Relaxed structures: GaPSe4

Hydrostatic pressure was applied to GaPSe4. The atoms and the lattice relaxed at each pressure.

GaPSe4 (P-42c), relaxed in PBEsol+D3(BJ) (VASP) (doubtful: it relaxed to a cell whose proportions differ from the given one's by over 8%):
{"group": "P-42c", "cell": {"a": 6.049, "c": 8.223}, "sites": [["Ga", "2a", 0, 0, 0.25], ["P", "2b", 0, 0.5, 0.75], ["Se", "8n", 0.2046, 0.2693, 0.5975]]}

GaPSe4 (P-42c), at 0.5 GPa, relaxed in HSE06+D3 (VASP):
{"group": "P-42c", "cell": {"a": 6.068, "c": 9.02}, "sites": [["Ga", "2a", 0, 0, 0.25], ["P", "2b", 0, 0.5, 0.75], ["Se", "8n", 0.2026, 0.2734, 0.6134]]}

GaPSe4 (P-42c), at 0.5 GPa, relaxed in rVV10 (our DFT code):
{"group": "P-42c", "cell": {"a": 6.173, "c": 8.727}, "sites": [["Ga", "2a", 0, 0, 0.25], ["P", "2b", 0, 0.5, 0.75], ["Se", "8n", 0.2048, 0.2713, 0.6047]]}

GaPSe4 (P-42c), at 0.5 GPa, relaxed in r2SCAN+D3(BJ) (our DFT code):
{"group": "P-42c", "cell": {"a": 6.075, "c": 8.734}, "sites": [["Ga", "2a", 0, 0, 0.25], ["P", "2b", 0, 0.5, 0.75], ["Se", "8n", 0.2051, 0.2718, 0.6097]]}

GaPSe4 (P-42c), at 0.5 GPa, relaxed in PBEsol+D3(BJ) (VASP) (doubtful: it relaxed to a cell whose proportions differ from the given one's by over 8%):
{"group": "P-42c", "cell": {"a": 6.018, "c": 8.132}, "sites": [["Ga", "2a", 0, 0, 0.25], ["P", "2b", 0, 0.5, 0.75], ["Se", "8n", 0.2079, 0.2694, 0.5971]]}

GaPSe4 (P-42c), at 1 GPa, relaxed in HSE06+D3 (VASP):
{"group": "P-42c", "cell": {"a": 6.043, "c": 8.827}, "sites": [["Ga", "2a", 0, 0, 0.25], ["P", "2b", 0, 0.5, 0.75], ["Se", "8n", 0.205, 0.2732, 0.6113]]}

GaPSe4 (P-42c), at 1 GPa, relaxed in rVV10 (our DFT code):
{"group": "P-42c", "cell": {"a": 6.141, "c": 8.622}, "sites": [["Ga", "2a", 0, 0, 0.25], ["P", "2b", 0, 0.5, 0.75], ["Se", "8n", 0.208, 0.2713, 0.6041]]}

GaPSe4 (P-42c), at 1 GPa, relaxed in r2SCAN+D3(BJ) (our DFT code):
{"group": "P-42c", "cell": {"a": 6.05, "c": 8.605}, "sites": [["Ga", "2a", 0, 0, 0.25], ["P", "2b", 0, 0.5, 0.75], ["Se", "8n", 0.2076, 0.2717, 0.6085]]}

GaPSe4 (P-42c), at 1 GPa, relaxed in PBEsol+D3(BJ) (VASP) (doubtful: it relaxed to a cell whose proportions differ from the given one's by over 8%):
{"group": "P-42c", "cell": {"a": 5.989, "c": 8.054}, "sites": [["Ga", "2a", 0, 0, 0.25], ["P", "2b", 0, 0.5, 0.75], ["Se", "8n", 0.211, 0.2695, 0.5968]]}

GaPSe4 (P-42c), at 1.5 GPa, relaxed in HSE06+D3 (VASP):
{"group": "P-42c", "cell": {"a": 6.022, "c": 8.671}, "sites": [["Ga", "2a", 0, 0, 0.25], ["P", "2b", 0, 0.5, 0.75], ["Se", "8n", 0.2071, 0.273, 0.6096]]}

GaPSe4 (P-42c), at 1.5 GPa, relaxed in rVV10 (our DFT code):
{"group": "P-42c", "cell": {"a": 6.111, "c": 8.529}, "sites": [["Ga", "2a", 0, 0, 0.25], ["P", "2b", 0, 0.5, 0.75], ["Se", "8n", 0.2108, 0.2713, 0.6037]]}

GaPSe4 (P-42c), at 1.5 GPa, relaxed in r2SCAN+D3(BJ) (our DFT code):
{"group": "P-42c", "cell": {"a": 6.027, "c": 8.502}, "sites": [["Ga", "2a", 0, 0, 0.25], ["P", "2b", 0, 0.5, 0.75], ["Se", "8n", 0.2099, 0.2716, 0.6077]]}

GaPSe4 (P-42c), at 1.5 GPa, relaxed in PBEsol+D3(BJ) (VASP):
{"group": "P-42c", "cell": {"a": 5.962, "c": 7.985}, "sites": [["Ga", "2a", 0, 0, 0.25], ["P", "2b", 0, 0.5, 0.75], ["Se", "8n", 0.2138, 0.2697, 0.5965]]}
